Relaxed structures: Fm-3m Ca(110) on Pmc21 AlGaN2(100) [wurtzite (11-20)]

4 cells of Ca(110) on 3 of AlGaN2(100), with [001] along [010]; the film is strained by −2.2% and −2.9% in the plane and +1.1% along its normal. The learned potential PET-MAD placed the film on the substrate, for up to three pairs of terminations. DFT then relaxed up to 6 Å on each side of the interface, with the rest of the substrate held and the rest of the film rigid, and the same atoms of each slab alone.

The interface (Al36Ca24Ga36N72), relaxed in r2SCAN+rVV10:
168
Lattice="0 5.4351 0 -15.2632 0 0 0 0 43.2" pbc="T T F"
N -12.029 1.844 7.487
N -6.941 1.844 7.487
N -1.853 1.844 7.487
N -14.574 3.591 7.487
N -9.486 3.591 7.487
N -4.398 3.591 7.487
Al -10.269 1.993 7.699
Al -5.181 1.993 7.699
Al -0.094 1.993 7.699
Al -12.814 3.441 7.702
Al -7.726 3.441 7.702
Al -2.639 3.441 7.702
Ga -12.71 0.9 9.004
Ga -7.622 0.9 9.004
Ga -2.534 0.9 9.004
Ga -15.253 4.534 9.005
Ga -10.166 4.534 9.005
Ga -5.078 4.534 9.005
N -14.666 0.937 9.055
N -9.578 0.937 9.055
N -4.49 0.937 9.055
N -12.123 4.497 9.057
N -7.035 4.497 9.057
N -1.947 4.497 9.057
Al -15.261 1.819 10.646
N -12.069 1.841 10.621
Al -10.173 1.819 10.646
N -6.981 1.841 10.621
Al -5.085 1.819 10.646
N -1.893 1.841 10.621
N -14.613 3.593 10.621
Al -12.718 3.615 10.647
N -9.526 3.593 10.621
Al -7.63 3.615 10.647
N -4.438 3.593 10.621
Al -2.542 3.615 10.647
N -14.675 0.94 12.199
Ga -12.716 0.913 12.195
N -9.587 0.94 12.199
Ga -7.629 0.913 12.195
N -4.5 0.94 12.199
Ga -2.541 0.913 12.195
Ga -15.26 4.521 12.195
N -12.131 4.494 12.199
Ga -10.172 4.521 12.195
N -7.043 4.494 12.199
Ga -5.084 4.521 12.195
N -1.956 4.494 12.199
Al -10.176 1.816 13.764
Al -5.088 1.816 13.764
Al 0 1.816 13.764
N -12.064 1.854 13.764
N -6.976 1.854 13.764
N -1.889 1.854 13.764
N -14.608 3.581 13.764
Al -12.72 3.619 13.764
N -9.52 3.581 13.764
Al -7.632 3.619 13.764
N -4.433 3.581 13.764
Al -2.544 3.619 13.764
N -14.683 0.944 15.335
Ga -12.722 0.915 15.335
N -9.595 0.944 15.335
Ga -7.634 0.915 15.335
N -4.507 0.944 15.335
Ga -2.546 0.915 15.335
N -12.139 4.491 15.335
Ga -10.178 4.52 15.335
N -7.051 4.491 15.335
Ga -5.09 4.52 15.335
N -1.963 4.491 15.335
Ga -0.002 4.52 15.335
Al -10.176 1.816 16.905
Al -5.088 1.816 16.905
Al 0 1.816 16.905
N -12.064 1.854 16.905
N -6.976 1.854 16.905
N -1.889 1.854 16.905
N -14.608 3.581 16.905
Al -12.72 3.619 16.905
N -9.52 3.581 16.905
Al -7.632 3.619 16.905
N -4.433 3.581 16.905
Al -2.544 3.619 16.905
N -14.683 0.944 18.476
Ga -12.722 0.915 18.476
N -9.595 0.944 18.476
Ga -7.634 0.915 18.476
N -4.507 0.944 18.476
Ga -2.546 0.915 18.476
N -12.139 4.491 18.476
Ga -10.178 4.52 18.476
N -7.051 4.491 18.476
Ga -5.09 4.52 18.476
N -1.963 4.491 18.476
Ga -0.002 4.52 18.476
N -12.076 1.837 20.05
Al -10.184 1.817 20.028
Al -5.082 1.826 20.048
N -1.896 1.852 20.047
Al -12.714 3.609 20.048
N -9.528 3.583 20.047
N -4.445 3.598 20.05
Al -2.552 3.618 20.028
Al -0.007 1.815 20.056
N -6.974 1.852 20.052
N -14.606 3.583 20.053
Al -7.638 3.62 20.056
N -14.7 0.945 21.641
Ga -12.745 0.887 21.623
N -9.584 0.934 21.559
Ga -7.636 0.916 21.616
Ga -2.531 0.917 21.641
N -4.495 0.961 21.618
N -12.127 4.474 21.618
Ga -10.163 4.518 21.642
N -7.069 4.49 21.641
Ga -5.113 4.548 21.623
N -1.953 4.501 21.559
Ga -0.004 4.519 21.616
Al -10.207 1.797 23.104
Al -2.576 3.638 23.104
N -12.089 1.788 23.189
N -6.947 1.843 23.225
Al -0.007 1.83 23.24
Al -5.041 1.856 23.18
N -1.899 1.888 23.209
N -9.53 3.547 23.209
N -14.579 3.592 23.226
Al -12.673 3.579 23.18
Al -7.639 3.605 23.24
N -4.458 3.646 23.189
N -9.627 0.839 24.542
N -1.996 4.596 24.542
Ga -7.754 0.754 24.625
Ga -0.123 4.681 24.626
Ga -12.595 0.727 24.839
N -14.643 1.012 24.835
N -4.52 1.136 24.832
N -12.152 4.298 24.832
N -7.011 4.423 24.835
Ga -4.963 4.707 24.838
Ga -2.535 0.96 24.888
Ga -10.166 4.475 24.888
Ca -6.053 2.539 25.925
Ca -13.685 2.895 25.924
Ca -10.073 2.046 26.346
Ca -2.44 3.389 26.346
Ca -0.246 0.54 27.232
Ca -7.879 4.895 27.233
Ca -4.139 0.373 27.595
Ca -11.77 5.061 27.595
Ca -13.523 2.671 29.82
Ca -5.892 2.761 29.82
Ca -9.687 2.632 29.895
Ca -2.056 2.799 29.895
Ca -11.599 5.433 31.765
Ca -7.783 5.433 31.765
Ca -3.967 5.433 31.765
Ca -0.151 5.433 31.765
Ca -13.513 2.709 33.711
Ca -9.697 2.709 33.711
Ca -5.882 2.709 33.711
Ca -2.066 2.709 33.711
Ca -11.609 5.427 35.654
Ca -7.793 5.427 35.654
Ca -3.977 5.427 35.654
Ca -0.161 5.427 35.654

The strained slab of Fm-3m Ca(110) alone (Ca24), relaxed in r2SCAN+rVV10:
24
Lattice="0 5.4351 0 -15.2632 0 0 0 0 23.04" pbc="T T F"
Ca -13.564 2.704 6.646
Ca -9.747 2.705 6.649
Ca -2.116 2.705 6.643
Ca -5.933 2.704 6.651
Ca -11.651 5.424 8.583
Ca -7.835 5.425 8.582
Ca -4.02 5.422 8.579
Ca -0.204 5.422 8.578
Ca -13.553 2.711 10.51
Ca -9.737 2.711 10.511
Ca -5.922 2.712 10.511
Ca -2.106 2.711 10.507
Ca -11.646 5.43 12.507
Ca -7.83 5.43 12.507
Ca -4.014 5.43 12.507
Ca -0.199 5.43 12.507
Ca -13.56 2.706 14.454
Ca -9.744 2.706 14.454
Ca -5.929 2.706 14.454
Ca -2.113 2.706 14.454
Ca -11.656 5.424 16.397
Ca -7.84 5.424 16.397
Ca -4.024 5.424 16.397
Ca -0.208 5.424 16.397

The interface (Al36Ca24Ga36N72), relaxed in r2SCAN+rVV10:
168
Lattice="0 5.4351 0 -15.2632 0 0 0 0 43.2" pbc="T T F"
N -14.648 0.947 7.452
N -9.56 0.947 7.452
N -4.472 0.947 7.452
N -12.105 4.485 7.452
N -7.017 4.485 7.452
N -1.93 4.485 7.452
Ga -12.839 0.736 7.632
Ga -7.752 0.736 7.632
Ga -2.664 0.736 7.632
Ga -10.296 4.695 7.632
Ga -5.208 4.695 7.632
Ga -0.12 4.695 7.632
Al -15.259 1.836 8.96
N -12.06 1.845 8.985
Al -10.171 1.836 8.96
N -6.972 1.845 8.985
Al -5.084 1.836 8.96
N -1.884 1.845 8.985
N -14.607 3.588 8.986
Al -12.718 3.597 8.959
N -9.519 3.588 8.986
Al -7.631 3.597 8.959
N -4.431 3.588 8.986
Al -2.543 3.597 8.959
Ga -12.723 0.906 10.585
Ga -7.635 0.906 10.585
Ga -2.547 0.906 10.585
N -14.685 0.953 10.562
N -9.597 0.953 10.562
N -4.509 0.953 10.562
N -12.142 4.481 10.561
Ga -10.18 4.528 10.585
N -7.054 4.481 10.561
Ga -5.092 4.528 10.585
N -1.966 4.481 10.561
Ga -0.004 4.528 10.585
N -12.069 1.85 12.135
Al -10.177 1.818 12.136
N -6.981 1.85 12.135
Al -5.09 1.818 12.136
N -1.894 1.85 12.135
Al -0.002 1.818 12.136
N -14.614 3.585 12.135
Al -12.722 3.617 12.136
N -9.526 3.585 12.135
Al -7.634 3.617 12.136
N -4.438 3.585 12.135
Al -2.546 3.617 12.136
N -14.683 0.944 13.704
Ga -12.722 0.915 13.704
N -9.595 0.944 13.704
Ga -7.634 0.915 13.704
N -4.507 0.944 13.704
Ga -2.546 0.915 13.704
N -12.139 4.491 13.704
Ga -10.178 4.52 13.704
N -7.051 4.491 13.704
Ga -5.09 4.52 13.704
N -1.963 4.491 13.704
Ga -0.002 4.52 13.704
Al -10.176 1.816 15.275
Al -5.088 1.816 15.275
Al 0 1.816 15.275
N -12.064 1.854 15.275
N -6.976 1.854 15.275
N -1.889 1.854 15.275
N -14.608 3.581 15.275
Al -12.72 3.619 15.275
N -9.52 3.581 15.275
Al -7.632 3.619 15.275
N -4.433 3.581 15.275
Al -2.544 3.619 15.275
N -14.683 0.944 16.846
Ga -12.722 0.915 16.846
N -9.595 0.944 16.846
Ga -7.634 0.915 16.846
N -4.507 0.944 16.846
Ga -2.546 0.915 16.846
N -12.139 4.491 16.846
Ga -10.178 4.52 16.846
N -7.051 4.491 16.846
Ga -5.09 4.52 16.846
N -1.963 4.491 16.846
Ga -0.002 4.52 16.846
Al -10.176 1.816 18.416
Al -5.088 1.816 18.416
Al 0 1.816 18.416
N -12.064 1.854 18.416
N -6.976 1.854 18.416
N -1.889 1.854 18.416
N -14.608 3.581 18.416
Al -12.72 3.619 18.416
N -9.52 3.581 18.416
Al -7.632 3.619 18.416
N -4.433 3.581 18.416
Al -2.544 3.619 18.416
N -14.678 0.943 19.988
Ga -12.721 0.921 19.993
N -9.596 0.947 19.989
Ga -7.637 0.912 19.98
N -4.502 0.933 19.975
Ga -2.545 0.908 19.977
N -12.134 4.502 19.975
Ga -10.177 4.527 19.977
N -7.047 4.492 19.987
Ga -5.089 4.514 19.993
N -1.964 4.488 19.989
Ga -0.006 4.523 19.98
N -6.982 1.841 21.544
Al -5.094 1.805 21.534
N -1.885 1.836 21.539
N -14.614 3.594 21.545
Al -12.725 3.631 21.534
N -9.517 3.599 21.539
Al -15.258 1.823 21.557
Al -10.181 1.836 21.554
N -12.073 1.863 21.568
Al -7.626 3.612 21.556
N -4.441 3.572 21.568
Al -2.549 3.599 21.554
N -14.673 0.948 23.142
Ga -7.639 0.9 23.122
N -4.489 0.907 23.088
Ga -2.535 0.886 23.103
N -9.593 0.966 23.133
N -12.12 4.528 23.088
Ga -10.166 4.549 23.103
N -7.041 4.487 23.141
N -1.961 4.469 23.133
Ga -0.007 4.535 23.123
Ga -12.719 0.937 23.175
Ga -5.087 4.498 23.174
N -6.95 1.846 24.637
Al -5.108 1.846 24.569
N -1.88 1.806 24.644
N -14.582 3.589 24.639
Al -12.74 3.59 24.57
N -9.511 3.629 24.644
N -12.047 1.867 24.744
Al -10.184 1.913 24.671
Al -0.034 1.886 24.673
Al -7.665 3.549 24.671
Al -2.553 3.521 24.67
N -4.416 3.569 24.745
Ca -2.625 0.811 26.501
Ca -10.254 4.623 26.504
Ca -7.202 0.84 26.6
Ca -14.838 4.593 26.602
Ca -12.521 1.782 27.021
Ca -4.89 3.646 27.023
Ca -8.879 2.651 28.872
Ca -1.239 2.768 28.872
Ca -3.265 0.047 30.454
Ca -10.9 5.37 30.457
Ca -14.637 0.052 30.555
Ca -7.007 5.365 30.552
Ca -12.774 2.709 32.546
Ca -8.959 2.709 32.546
Ca -5.143 2.709 32.546
Ca -1.327 2.709 32.546
Ca -14.689 5.42 34.493
Ca -10.873 5.42 34.493
Ca -7.057 5.42 34.493
Ca -3.241 5.42 34.493
Ca -12.784 2.702 36.436
Ca -8.968 2.702 36.436
Ca -5.153 2.702 36.436
Ca -1.337 2.702 36.436
